Relaxed structures from a DFT study of In on Pt's site at the top of the slip by 1/6[11-2] on (111) in Pt (Fm-3m)

They can include metastable forms and reference structures, such as a clean host or a free molecule. Learned potentials proposed many of the starting structures, and made any amorphous part.

A guest at one site (InPt119), relaxed in r2SCAN with the slip held:
120
Lattice="8.3613 -4.8274 0 0 9.6548 0 -0.1672 1.5126 22.8473" pbc="T T T"
Pt 5.573 -1.609 1.087
Pt 1.394 0.805 1.093
Pt 4.18 0.805 1.092
Pt 6.968 0.805 1.087
Pt 0.001 3.217 1.092
Pt 2.787 3.217 1.095
Pt 5.573 3.217 1.092
Pt 1.393 5.632 1.088
Pt 4.181 5.632 1.089
Pt 6.967 5.632 1.088
Pt 0.001 8.046 1.087
Pt 2.787 8.047 1.089
Pt 4.183 -0.802 3.364
Pt 6.978 -0.81 3.354
Pt 0.003 1.606 3.365
Pt 2.788 1.609 3.376
Pt 5.572 1.605 3.366
Pt 1.397 4.023 3.366
Pt 4.176 4.022 3.367
Pt 6.958 4.018 3.355
Pt 0 6.437 3.36
Pt 2.787 6.447 3.354
Pt 5.574 6.436 3.361
Pt 1.392 8.854 3.364
Pt 6.971 -2.417 5.631
Pt 2.788 0 5.649
Pt 5.585 -0.007 5.621
Pt 1.395 2.414 5.65
Pt 6.965 2.412 5.632
Pt 0.004 4.828 5.633
Pt 2.786 4.84 5.623
Pt 5.57 4.827 5.634
Pt 1.392 7.245 5.632
Pt 4.182 7.244 5.633
Pt -0.011 9.649 5.62
Pt 4.179 2.413 5.652
Pt 5.568 -1.604 7.9
Pt 1.392 0.803 7.916
Pt 4.182 0.804 7.92
Pt 6.963 0.809 7.899
Pt -0.006 3.223 7.906
Pt 2.788 3.218 7.921
Pt 5.58 3.222 7.908
Pt 1.394 5.624 7.902
Pt 4.181 5.625 7.901
Pt 6.972 5.637 7.899
Pt 0.006 8.048 7.898
Pt 2.787 8.037 7.906
Pt 4.181 -0.809 10.213
Pt 6.966 -0.8 10.203
Pt -0.025 1.611 10.207
Pt 5.596 1.617 10.209
Pt 1.389 4.026 10.216
Pt 4.197 4.036 10.212
Pt 6.974 4.026 10.199
Pt 0.007 6.429 10.199
Pt 2.79 6.432 10.205
Pt 5.57 6.446 10.199
Pt 1.385 8.829 10.205
In 2.775 1.604 10.257
Pt 8.196 -1.712 12.55
Pt 8.188 3.118 12.541
Pt 6.795 5.532 12.542
Pt 2.616 7.954 12.549
Pt 5.407 -1.716 12.55
Pt 1.212 0.699 12.552
Pt 4.047 0.693 12.563
Pt 6.806 0.701 12.551
Pt 5.404 3.12 12.55
Pt 2.624 3.159 12.566
Pt 1.217 5.54 12.552
Pt 4.011 5.545 12.552
Pt 6.794 -0.899 14.85
Pt 2.621 1.513 14.844
Pt 6.807 3.93 14.846
Pt 8.195 -3.309 14.851
Pt 4.009 -0.91 14.862
Pt 5.408 1.519 14.859
Pt 8.192 1.516 14.853
Pt 1.217 3.927 14.864
Pt 4.019 3.924 14.86
Pt 2.619 6.334 14.851
Pt 5.409 6.337 14.853
Pt 1.231 8.752 14.851
Pt 6.8 -2.508 17.12
Pt 2.62 -0.097 17.119
Pt 5.405 -0.097 17.12
Pt 8.189 -0.093 17.125
Pt 1.226 2.317 17.12
Pt 4.012 2.316 17.122
Pt 6.802 2.321 17.121
Pt 2.619 4.73 17.123
Pt 5.411 4.731 17.123
Pt 8.197 4.732 17.115
Pt 1.227 7.143 17.12
Pt 4.014 7.138 17.124
Pt 5.407 -1.706 19.39
Pt 8.194 -1.705 19.392
Pt 1.227 0.709 19.387
Pt 4.012 0.708 19.389
Pt 6.799 0.709 19.39
Pt 2.619 3.122 19.392
Pt 5.407 3.122 19.392
Pt 8.195 3.122 19.387
Pt 1.226 5.535 19.393
Pt 4.014 5.534 19.393
Pt 6.803 5.536 19.389
Pt 2.62 7.948 19.39
Pt 8.194 -3.315 21.662
Pt 4.014 -0.901 21.66
Pt 6.801 -0.901 21.663
Pt 2.62 1.512 21.665
Pt 5.407 1.512 21.662
Pt 8.194 1.513 21.662
Pt 1.226 3.926 21.668
Pt 4.014 3.927 21.667
Pt 6.8 3.927 21.662
Pt 2.62 6.34 21.665
Pt 5.407 6.34 21.663
Pt 1.226 8.754 21.659

A guest at one site (InPt119), relaxed in r2SCAN with the slip held:
120
Lattice="8.3613 -4.8274 0 0 9.6548 0 -0.1672 1.5126 22.8473" pbc="T T T"
Pt 5.584 -1.614 1.078
Pt 1.394 0.804 1.101
Pt 4.179 0.801 1.088
Pt 6.968 0.805 1.085
Pt 0.004 3.218 1.089
Pt 2.783 3.217 1.089
Pt 5.565 3.213 1.079
Pt 1.394 5.642 1.079
Pt 4.18 5.632 1.085
Pt 6.969 5.629 1.09
Pt -0.002 8.049 1.089
Pt 2.789 8.049 1.088
Pt 4.195 -0.812 3.348
Pt 1.393 4.038 3.35
Pt 6.954 4.015 3.348
Pt 6.972 -0.805 3.361
Pt 0.001 1.609 3.376
Pt 2.787 1.609 3.376
Pt 5.572 1.605 3.36
Pt 4.176 4.023 3.361
Pt -0.002 6.44 3.36
Pt 2.789 6.44 3.36
Pt 5.577 6.433 3.361
Pt 1.394 8.85 3.375
Pt 6.959 -2.408 5.638
Pt 2.787 0 5.641
Pt 5.566 0.006 5.634
Pt 1.393 2.413 5.643
Pt 4.189 2.419 5.638
Pt 6.978 2.418 5.632
Pt -0.002 4.818 5.633
Pt 2.789 4.817 5.634
Pt 5.582 4.833 5.633
Pt 1.394 7.231 5.637
Pt 4.171 7.243 5.633
Pt 0.001 9.656 5.642
Pt 5.569 -1.606 7.904
Pt 4.187 0.806 7.91
Pt 6.968 0.804 7.899
Pt -0.008 3.225 7.912
Pt 2.792 3.224 7.911
Pt 5.578 3.221 7.902
Pt 1.394 5.626 7.903
Pt 4.181 5.632 7.9
Pt 6.961 5.635 7.91
Pt -0.001 8.038 7.909
Pt 2.789 8.035 7.909
In 1.398 0.807 7.964
Pt 4.178 -0.802 10.213
Pt 6.967 -0.804 10.21
Pt -0.029 1.614 10.234
Pt 2.826 1.632 10.234
Pt 5.586 1.609 10.204
Pt 1.394 4.018 10.214
Pt 4.185 4.033 10.206
Pt 6.966 4.021 10.21
Pt -0.003 6.428 10.207
Pt 2.787 6.435 10.21
Pt 5.565 6.438 10.207
Pt 1.384 8.824 10.232
Pt 5.411 -1.708 12.549
Pt 1.226 0.707 12.549
Pt 6.798 0.712 12.55
Pt 5.402 3.118 12.545
Pt 8.195 -1.692 12.566
Pt 4.012 0.7 12.56
Pt 2.612 3.124 12.562
Pt 8.192 3.123 12.555
Pt 1.227 5.541 12.551
Pt 4.015 5.53 12.55
Pt 6.799 5.534 12.555
Pt 2.633 7.943 12.565
Pt 5.404 1.512 14.849
Pt 5.41 6.338 14.85
Pt 1.227 8.755 14.85
Pt 8.195 -3.315 14.851
Pt 4.018 -0.904 14.858
Pt 6.802 -0.9 14.853
Pt 2.617 1.511 14.853
Pt 8.193 1.515 14.85
Pt 1.226 3.932 14.86
Pt 4.012 3.924 14.851
Pt 6.797 3.924 14.85
Pt 2.622 6.34 14.852
Pt 6.802 -2.511 17.119
Pt 2.619 -0.096 17.118
Pt 5.407 -0.097 17.117
Pt 8.194 -0.095 17.121
Pt 1.226 2.318 17.121
Pt 4.012 2.317 17.119
Pt 6.799 2.317 17.115
Pt 2.62 4.732 17.12
Pt 5.407 4.73 17.116
Pt 8.194 4.731 17.116
Pt 1.226 7.145 17.116
Pt 4.016 7.143 17.117
Pt 5.406 -1.706 19.386
Pt 8.194 -1.706 19.392
Pt 1.226 0.708 19.39
Pt 4.013 0.708 19.387
Pt 6.8 0.708 19.385
Pt 2.62 3.122 19.392
Pt 5.408 3.121 19.385
Pt 8.194 3.122 19.384
Pt 1.226 5.535 19.388
Pt 4.014 5.535 19.385
Pt 6.801 5.535 19.387
Pt 2.619 7.95 19.385
Pt 8.194 -3.315 21.664
Pt 4.013 -0.901 21.657
Pt 6.802 -0.901 21.661
Pt 2.619 1.513 21.664
Pt 5.407 1.514 21.657
Pt 8.194 1.512 21.658
Pt 1.226 3.925 21.665
Pt 4.012 3.926 21.66
Pt 6.801 3.927 21.657
Pt 2.62 6.34 21.658
Pt 5.407 6.341 21.658
Pt 1.226 8.754 21.66

A guest at one site (InPt119), relaxed in r2SCAN with the slip held:
120
Lattice="8.3613 -4.8274 0 0 9.6548 0 -0.1672 1.5126 22.8473" pbc="T T T"
Pt 5.577 -1.613 1.087
Pt 1.393 0.803 1.094
Pt 4.198 0.796 1.071
Pt 6.973 0.805 1.086
Pt 0 3.218 1.095
Pt 2.788 3.218 1.095
Pt 5.571 3.215 1.087
Pt 1.394 5.65 1.072
Pt 4.175 5.632 1.086
Pt 6.95 5.623 1.071
Pt -0.003 8.05 1.086
Pt 2.789 8.05 1.086
Pt 4.174 -0.803 3.364
Pt 6.96 -0.8 3.366
Pt -0.006 1.606 3.357
Pt 2.793 1.606 3.357
Pt 5.57 1.613 3.364
Pt 1.394 4.029 3.359
Pt 4.188 4.028 3.367
Pt 6.974 4.024 3.365
Pt -0.002 6.431 3.365
Pt 2.789 6.431 3.365
Pt 5.578 6.441 3.365
Pt 1.393 8.841 3.366
Pt 6.961 -2.414 5.641
Pt 2.791 -0.005 5.64
Pt 5.575 0 5.641
In 1.393 2.413 5.642
Pt 4.188 2.414 5.64
Pt 6.968 2.413 5.642
Pt -0.003 4.833 5.642
Pt 2.791 4.835 5.642
Pt 5.574 4.827 5.642
Pt 1.393 7.242 5.642
Pt 4.181 7.242 5.642
Pt -0.004 9.648 5.641
Pt 5.578 -1.614 7.915
Pt 1.395 0.799 7.919
Pt 4.188 0.8 7.912
Pt 6.974 0.804 7.915
Pt -0.005 3.222 7.922
Pt 2.791 3.221 7.922
Pt 5.57 3.213 7.915
Pt 1.394 5.641 7.914
Pt 4.174 5.63 7.916
Pt 6.96 5.627 7.912
Pt -0.002 8.051 7.915
Pt 2.789 8.051 7.914
Pt 4.167 -0.805 10.217
Pt 6.941 -0.792 10.233
Pt 0.003 1.611 10.204
Pt 2.786 1.611 10.205
Pt 5.568 1.617 10.217
Pt 1.395 4.022 10.207
Pt 4.209 4.038 10.232
Pt 6.981 4.024 10.215
Pt -0.006 6.425 10.219
Pt 2.79 6.427 10.219
Pt 5.581 6.446 10.216
Pt 1.391 8.823 10.232
Pt 8.194 -1.706 12.547
Pt 1.228 0.709 12.545
Pt 4.013 0.709 12.549
Pt 2.621 3.121 12.545
Pt 6.803 5.538 12.548
Pt 5.404 -1.705 12.557
Pt 6.798 0.71 12.562
Pt 5.409 3.123 12.56
Pt 8.195 3.121 12.557
Pt 1.225 5.533 12.553
Pt 4.014 5.535 12.561
Pt 2.621 7.945 12.561
Pt 8.195 -3.315 14.846
Pt 2.619 1.512 14.846
Pt 1.226 3.926 14.849
Pt 6.799 3.927 14.849
Pt 1.226 8.757 14.849
Pt 4.016 -0.901 14.85
Pt 6.805 -0.903 14.851
Pt 5.406 1.512 14.851
Pt 8.195 1.514 14.853
Pt 4.009 3.925 14.852
Pt 2.619 6.341 14.853
Pt 5.408 6.339 14.851
Pt 6.801 -2.511 17.115
Pt 2.62 -0.096 17.112
Pt 5.407 -0.097 17.114
Pt 8.194 -0.096 17.119
Pt 1.226 2.317 17.115
Pt 4.013 2.317 17.114
Pt 6.8 2.317 17.115
Pt 2.619 4.731 17.119
Pt 5.407 4.731 17.114
Pt 8.194 4.731 17.112
Pt 1.226 7.145 17.115
Pt 4.014 7.144 17.116
Pt 5.407 -1.705 19.383
Pt 8.195 -1.705 19.387
Pt 1.226 0.71 19.383
Pt 4.012 0.708 19.381
Pt 6.8 0.707 19.385
Pt 2.62 3.122 19.387
Pt 5.407 3.122 19.383
Pt 8.194 3.121 19.382
Pt 1.226 5.534 19.387
Pt 4.014 5.535 19.385
Pt 6.802 5.535 19.382
Pt 2.62 7.949 19.382
Pt 5.416 1.507 21.649
Pt 5.398 6.335 21.649
Pt 1.226 8.764 21.649
Pt 8.192 -3.312 21.658
Pt 4.013 -0.901 21.657
Pt 6.802 -0.904 21.659
Pt 2.622 1.515 21.658
Pt 8.198 1.512 21.659
Pt 1.226 3.926 21.667
Pt 4.012 3.924 21.658
Pt 6.801 3.927 21.657
Pt 2.616 6.34 21.659

A guest at one site (InPt119), relaxed in r2SCAN with the slip held:
120
Lattice="8.3613 -4.8274 0 0 9.6548 0 -0.1672 1.5126 22.8473" pbc="T T T"
Pt 5.569 -1.609 1.089
Pt 1.387 0.802 1.081
Pt 4.187 0.801 1.081
Pt 6.964 0.808 1.089
Pt -0.007 3.223 1.091
Pt 2.787 3.225 1.082
Pt 5.581 3.223 1.09
Pt 1.391 5.627 1.089
Pt 4.183 5.627 1.089
Pt 6.971 5.636 1.089
Pt 0.006 8.047 1.089
Pt 2.787 8.037 1.09
Pt 4.185 -0.812 3.369
Pt 6.969 -0.804 3.369
Pt -0.006 1.609 3.369
In 2.787 1.608 3.364
Pt 5.58 1.609 3.368
Pt 1.39 4.031 3.37
Pt 4.183 4.03 3.369
Pt 6.967 4.023 3.369
Pt -0.001 6.437 3.369
Pt 2.787 6.437 3.37
Pt 5.576 6.436 3.37
Pt 1.389 8.843 3.369
Pt 6.973 -2.418 5.646
Pt 5.582 -0.004 5.644
Pt 6.962 2.41 5.645
Pt 0.007 4.826 5.646
Pt 2.787 4.836 5.645
Pt 5.568 4.826 5.646
Pt 1.392 7.247 5.646
Pt 4.183 7.247 5.646
Pt -0.008 9.65 5.644
Pt 2.787 -0.005 5.651
Pt 1.389 2.416 5.652
Pt 4.185 2.416 5.651
Pt 5.57 -1.609 7.916
Pt 1.393 0.804 7.91
Pt 4.182 0.804 7.909
Pt 6.966 0.808 7.916
Pt -0.015 3.226 7.932
Pt 2.787 3.219 7.91
Pt 5.588 3.227 7.931
Pt 1.392 5.628 7.917
Pt 4.182 5.629 7.917
Pt 6.97 5.635 7.916
Pt 0.004 8.045 7.915
Pt 2.787 8.029 7.931
Pt 4.176 -0.805 10.215
Pt 6.957 -0.798 10.224
Pt 0.001 1.612 10.215
Pt 2.787 1.61 10.207
Pt 5.573 1.613 10.215
Pt 1.39 4.02 10.216
Pt 4.184 4.02 10.216
Pt 6.978 4.027 10.222
Pt 0.001 6.436 10.214
Pt 2.788 6.426 10.224
Pt 5.574 6.436 10.214
Pt 1.397 8.849 10.215
Pt 5.409 -1.705 12.549
Pt 1.227 0.708 12.548
Pt 4.014 0.708 12.547
Pt 2.62 3.121 12.55
Pt 8.193 3.122 12.55
Pt 8.196 -1.707 12.554
Pt 6.802 0.708 12.551
Pt 5.405 3.121 12.554
Pt 1.226 5.536 12.552
Pt 4.012 5.536 12.553
Pt 6.799 5.536 12.551
Pt 2.62 7.949 12.553
Pt 8.194 -3.316 14.847
Pt 4.014 -0.901 14.845
Pt 6.801 -0.901 14.847
Pt 2.62 1.512 14.848
Pt 5.407 1.512 14.847
Pt 8.194 1.513 14.845
Pt 6.8 3.926 14.846
Pt 2.62 6.34 14.849
Pt 5.407 6.34 14.845
Pt 1.226 8.755 14.845
Pt 1.227 3.926 14.85
Pt 4.013 3.926 14.85
Pt 6.8 -2.51 17.111
Pt 2.62 -0.095 17.112
Pt 5.406 -0.097 17.11
Pt 8.195 -0.097 17.113
Pt 1.227 2.318 17.114
Pt 4.013 2.318 17.114
Pt 6.801 2.317 17.11
Pt 2.62 4.73 17.114
Pt 5.406 4.731 17.113
Pt 8.195 4.73 17.11
Pt 1.226 7.144 17.11
Pt 4.014 7.144 17.11
Pt 5.406 -1.706 19.381
Pt 8.195 -1.709 19.383
Pt 1.225 0.711 19.382
Pt 4.015 0.711 19.382
Pt 6.808 0.703 19.374
Pt 2.62 3.122 19.391
Pt 5.407 3.119 19.383
Pt 8.195 3.122 19.381
Pt 1.229 5.536 19.383
Pt 4.011 5.535 19.383
Pt 6.793 5.53 19.374
Pt 2.62 7.959 19.373
Pt 8.179 -3.323 21.642
Pt 5.423 1.504 21.642
Pt 2.62 6.358 21.642
Pt 4.016 -0.897 21.656
Pt 6.804 -0.904 21.657
Pt 2.62 1.511 21.664
Pt 8.199 1.513 21.657
Pt 1.226 3.926 21.664
Pt 4.014 3.926 21.664
Pt 6.797 3.923 21.657
Pt 5.402 6.34 21.657
Pt 1.224 8.757 21.656

A guest at one site (InPt119), relaxed in r2SCAN with the slip held:
120
Lattice="8.3613 -4.8274 0 0 9.6548 0 -0.1672 1.5126 22.8473" pbc="T T T"
Pt 5.575 -1.609 1.093
In 1.394 0.805 1.091
Pt 4.189 0.804 1.092
Pt 6.968 0.805 1.093
Pt -0.004 3.226 1.094
Pt 2.791 3.226 1.094
Pt 5.574 3.218 1.093
Pt 1.394 5.632 1.094
Pt 4.181 5.632 1.093
Pt 6.959 5.631 1.093
Pt -0.004 8.037 1.093
Pt 2.791 8.038 1.093
Pt 4.188 -0.809 3.372
Pt 6.974 -0.805 3.374
Pt -0.006 1.611 3.38
Pt 2.792 1.611 3.38
Pt 5.57 1.606 3.373
Pt 1.394 4.031 3.373
Pt 4.175 4.022 3.373
Pt 6.961 4.019 3.372
Pt -0.002 6.442 3.374
Pt 2.79 6.442 3.374
Pt 5.579 6.433 3.373
Pt 1.393 8.843 3.38
Pt 2.787 -0.001 5.642
Pt 5.572 0.003 5.647
Pt 1.394 2.414 5.642
Pt 6.97 2.414 5.648
Pt -0.002 4.825 5.649
Pt 2.789 4.825 5.649
Pt 5.576 4.831 5.648
Pt 4.178 7.241 5.648
Pt 0 9.654 5.642
Pt 6.955 -2.405 5.663
Pt 4.194 2.422 5.663
Pt 1.394 7.225 5.662
Pt 5.566 -1.605 7.923
Pt 1.394 0.805 7.909
Pt 4.18 0.807 7.915
Pt 6.968 0.804 7.916
Pt -0.002 3.216 7.916
Pt 2.789 3.216 7.916
Pt 5.582 3.223 7.923
Pt 1.393 5.624 7.923
Pt 4.181 5.632 7.916
Pt 6.969 5.634 7.915
Pt 0.003 8.046 7.915
Pt 2.784 8.045 7.915
Pt 4.18 -0.804 10.212
Pt 6.967 -0.805 10.215
Pt 0 1.61 10.213
Pt 2.788 1.61 10.212
Pt 5.575 1.608 10.213
Pt 1.394 4.023 10.214
Pt 4.181 4.023 10.214
Pt 6.967 4.022 10.212
Pt 0 6.436 10.214
Pt 2.786 6.436 10.214
Pt 5.574 6.436 10.213
Pt 1.393 8.852 10.211
Pt 5.408 -1.706 12.547
Pt 8.195 -1.706 12.55
Pt 1.226 0.706 12.55
Pt 4.014 0.708 12.545
Pt 6.801 0.709 12.548
Pt 2.619 3.121 12.549
Pt 5.406 3.122 12.547
Pt 8.194 3.123 12.545
Pt 1.226 5.536 12.549
Pt 4.013 5.536 12.548
Pt 6.8 5.535 12.546
Pt 2.62 7.95 12.545
Pt 8.194 -3.315 14.845
Pt 4.014 -0.901 14.842
Pt 6.803 -0.902 14.844
Pt 2.62 1.512 14.845
Pt 5.407 1.513 14.842
Pt 8.193 1.513 14.842
Pt 1.226 3.926 14.846
Pt 4.011 3.925 14.844
Pt 6.8 3.926 14.842
Pt 2.62 6.34 14.842
Pt 5.407 6.34 14.842
Pt 1.226 8.754 14.843
Pt 6.801 -2.513 17.11
Pt 2.621 -0.094 17.11
Pt 5.414 -0.101 17.102
Pt 8.197 -0.096 17.11
Pt 1.226 2.318 17.117
Pt 4.013 2.315 17.11
Pt 6.801 2.317 17.108
Pt 2.617 4.731 17.11
Pt 5.4 4.726 17.102
Pt 8.193 4.733 17.11
Pt 4.013 7.144 17.109
Pt 1.226 7.154 17.101
Pt 5.408 -1.709 19.381
Pt 8.193 -1.705 19.388
Pt 1.226 0.708 19.388
Pt 4.027 0.7 19.366
Pt 6.803 0.708 19.38
Pt 2.621 3.123 19.387
Pt 5.405 3.119 19.38
Pt 8.192 3.124 19.38
Pt 4.011 5.535 19.38
Pt 6.787 5.527 19.366
Pt 1.226 5.551 19.366
Pt 2.621 7.952 19.38
Pt 8.188 -3.318 21.652
Pt 4.008 -0.9 21.659
Pt 6.794 -0.897 21.661
Pt 2.627 1.509 21.652
Pt 5.404 1.517 21.659
Pt 8.192 1.508 21.659
Pt 1.226 3.933 21.652
Pt 4.02 3.931 21.66
Pt 6.806 3.927 21.659
Pt 2.622 6.335 21.659
Pt 5.411 6.344 21.659
Pt 1.226 8.745 21.66
